Relaxed structures: Fe5CoGe6

In Fe5CoGe6, one Ge atom in 12 (next to 2 Co and 4 Fe) was replaced by Si or Sn. All runs used one cell of 24 atoms, in which the atoms and the lattice relaxed.

Fe5CoGe6 (P2/m), spin-polarized, relaxed in r2SCAN (doubtful):
{"group": "P2/m", "cell": {"a": 5.022, "b": 4.038, "c": 8.469, "beta": 90.78}, "sites": [["Co", "1g", 0.5, 0, 0.5], ["Fe", "1a", 0, 0, 0], ["Fe", "1c", 0, 0, 0.5], ["Fe", "1d", 0.5, 0, 0], ["Fe", "2m", 0.2365, 0, 0.7511], ["Ge", "2m", 0.2589, 0, 0.2562], ["Ge", "2n", 0.2498, 0.5, 0.914], ["Ge", "2n", 0.2499, 0.5, 0.5781]]}

Fe5CoGe6 (P2/m), spin-polarized, relaxed in PBEsol:
{"group": "P2/m", "cell": {"a": 4.954, "b": 3.937, "c": 8.43, "beta": 90.44}, "sites": [["Co", "1g", 0.5, 0, 0.5], ["Fe", "1a", 0, 0, 0], ["Fe", "1c", 0, 0, 0.5], ["Fe", "1d", 0.5, 0, 0], ["Fe", "2m", 0.2377, 0, 0.7507], ["Ge", "2m", 0.2571, 0, 0.2532], ["Ge", "2n", 0.2507, 0.5, 0.917], ["Ge", "2n", 0.2512, 0.5, 0.5804]]}

Si substituting for Ge (next to 2 Co and 4 Fe) in Fe5CoGe6 (P2/m), 1 in 12, spin-polarized, relaxed in r2SCAN (doubtful):
24
Lattice="-5.0079 4.0152 -0.0033 5.0079 4.0152 0.0033 0.1138 -4.0152 -8.4499" pbc="T T T"
Ge -1.156 -2.008 -7.72
Ge -1.14 2.008 -7.72
Ge -3.628 0.021 -6.284
Fe -1.101 -0.005 -6.343
Ge 1.38 -0.021 -6.281
Fe -1.101 4.02 -6.343
Ge -1.186 2.008 -4.874
Ge 3.827 2.008 -4.853
Fe 0.064 -0.03 -4.216
Co -2.456 0.072 -4.22
Co -2.456 3.944 -4.22
Fe 0.064 4.046 -4.216
Si -3.709 2.008 -3.57
Ge 1.31 2.008 -3.576
Ge -1.268 4.005 -2.165
Ge 3.739 4.026 -2.162
Fe 1.211 -0.019 -2.117
Fe 1.211 4.034 -2.117
Ge 1.258 6.023 -0.759
Ge 1.268 2.008 -0.746
Fe 0.001 0.004 -0.001
Fe -2.505 4.016 -0.001
Fe 0.001 4.011 -0.001
Fe 2.503 4.014 0.002

Si substituting for Ge (next to 2 Co and 4 Fe) in Fe5CoGe6 (P2/m), 1 in 12, spin-polarized, relaxed in PBEsol:
24
Lattice="-4.9429 3.9174 -0.0156 4.9429 3.9174 0.0156 0.0914 -3.9174 -8.4259" pbc="T T T"
Ge -1.163 -1.959 -7.727
Ge -1.149 1.959 -7.725
Ge -3.605 0.017 -6.301
Fe -1.108 -0.004 -6.325
Ge 1.338 -0.017 -6.285
Fe -1.108 3.921 -6.325
Ge -1.186 1.959 -4.882
Ge 3.757 1.959 -4.858
Co -2.431 0.05 -4.214
Fe 0.054 -0.03 -4.204
Co -2.431 3.868 -4.214
Fe 0.054 3.947 -4.204
Si -3.663 1.959 -3.549
Ge 1.287 1.959 -3.542
Fe 1.197 -0.022 -2.113
Ge -1.249 3.914 -2.136
Fe 1.197 3.939 -2.113
Ge 3.694 3.921 -2.12
Ge 1.248 1.959 -0.717
Ge 1.245 5.876 -0.722
Fe 0.001 0.004 0
Fe -2.475 3.92 -0.008
Fe 0.001 3.914 0
Fe 2.468 3.915 0.008

Sn substituting for Ge (next to 2 Co and 4 Fe) in Fe5CoGe6 (P2/m), 1 in 12, spin-polarized, relaxed in r2SCAN (doubtful: the cells may be in different spin or electronic states, so their differences needn't come from the stated change):
24
Lattice="-4.992 4.1786 -0.0202 4.992 4.1786 0.0202 0.0852 -4.1786 -8.6596" pbc="T T T"
Fe -2.415 0.002 -8.663
Fe 0.079 0.001 -8.655
Fe 2.577 -0.002 -8.643
Fe 5.071 -0.001 -8.635
Ge -1.17 -2.089 -7.939
Ge -1.187 2.089 -7.943
Fe -1.157 -0.001 -6.516
Ge 1.336 0.034 -6.477
Ge 1.336 4.144 -6.477
Fe -1.157 4.18 -6.516
Ge -1.152 2.089 -5.123
Ge 3.811 2.089 -5.083
Fe 0.018 0.05 -4.34
Co 2.556 0.086 -4.333
Fe 0.018 4.129 -4.34
Co 2.556 4.092 -4.333
Sn -3.664 2.089 -3.626
Ge 1.271 2.089 -3.585
Ge -1.258 4.197 -2.178
Ge 3.734 4.16 -2.158
Fe 1.234 0.061 -2.124
Fe 1.234 4.118 -2.124
Ge 1.244 2.089 -0.682
Ge 1.256 6.268 -0.681

Sn substituting for Ge (next to 2 Co and 4 Fe) in Fe5CoGe6 (P2/m), 1 in 12, spin-polarized, relaxed in PBEsol:
24
Lattice="-4.9734 4.0009 -0.0122 4.9734 4.0009 0.0122 0.098 -4.0009 -8.4426" pbc="T T T"
Fe -2.389 -0.003 -8.441
Fe 0.092 0.004 -8.435
Fe 2.584 0.003 -8.429
Fe 0.092 3.997 -8.435
Ge -1.149 -2 -7.751
Ge -1.168 2 -7.756
Fe -1.116 0.005 -6.355
Fe -1.116 3.995 -6.355
Ge 1.348 0.041 -6.295
Ge 1.348 3.96 -6.295
Ge -1.187 2 -4.952
Ge 3.8 2 -4.935
Fe 0.032 0.073 -4.241
Co 2.551 0.103 -4.228
Fe 0.032 3.928 -4.241
Co 2.551 3.898 -4.228
Sn -3.659 2 -3.559
Ge 1.285 2 -3.522
Fe 1.209 0.061 -2.063
Fe 1.209 3.94 -2.063
Ge -1.25 4.009 -2.149
Ge 3.723 3.993 -2.137
Ge 1.249 6.001 -0.663
Ge 1.246 2 -0.645

Sn substituting for Ge (next to 2 Co and 4 Fe) in Fe5CoGe6 (P2/m), 1 in 12, spin-polarized, relaxed in HISS:
24
Lattice="-5.0922 4.2709 -0.0352 5.0922 4.2709 0.0352 0.0616 -4.2709 -8.8167" pbc="T T T"
Fe -2.487 0.006 -8.83
Fe 0.058 0 -8.811
Fe 2.606 -0.006 -8.795
Fe 5.15 0 -8.776
Ge -1.222 -2.135 -8.088
Ge -1.227 2.135 -8.084
Fe -1.218 -0.001 -6.62
Ge 1.318 0.014 -6.604
Fe -1.218 4.272 -6.62
Ge 1.318 4.256 -6.604
Ge -1.179 2.135 -5.22
Ge 3.857 2.135 -5.174
Fe 0.013 0.044 -4.418
Co 2.586 0.07 -4.401
Fe 0.013 4.227 -4.418
Co 2.586 4.201 -4.401
Sn -3.752 2.135 -3.706
Ge 1.264 2.135 -3.648
Fe 1.274 0.056 -2.179
Fe 1.274 4.215 -2.179
Ge 3.832 4.236 -2.175
Ge -1.26 4.306 -2.21
Ge 1.267 2.135 -0.69
Ge 1.287 6.406 -0.676

Sn substituting for Ge (next to 2 Co and 4 Fe) in Fe5CoGe6 (P2/m), 1 in 12, spin-polarized, relaxed in HSE06:
24
Lattice="-5.0788 4.265 -0.0337 5.0788 4.265 0.0337 0.0639 -4.265 -8.7951" pbc="T T T"
Fe -2.478 0.004 -8.807
Fe 0.06 -0.001 -8.789
Fe 2.6 -0.004 -8.773
Fe 5.139 0.001 -8.756
Ge -1.214 -2.132 -8.068
Ge -1.226 2.132 -8.07
Fe -1.216 -0.001 -6.605
Ge 1.316 0.029 -6.59
Ge 1.316 4.236 -6.59
Fe -1.216 4.266 -6.605
Ge -1.167 2.132 -5.21
Ge 3.857 2.132 -5.158
Fe 0.012 0.044 -4.408
Co 2.581 0.072 -4.391
Fe 0.012 4.221 -4.408
Co 2.581 4.193 -4.391
Sn -3.743 2.132 -3.694
Ge 1.26 2.132 -3.633
Fe 1.272 0.055 -2.17
Fe 1.272 4.21 -2.17
Ge 3.821 4.234 -2.168
Ge -1.257 4.296 -2.202
Ge 1.266 2.132 -0.692
Ge 1.281 6.397 -0.679
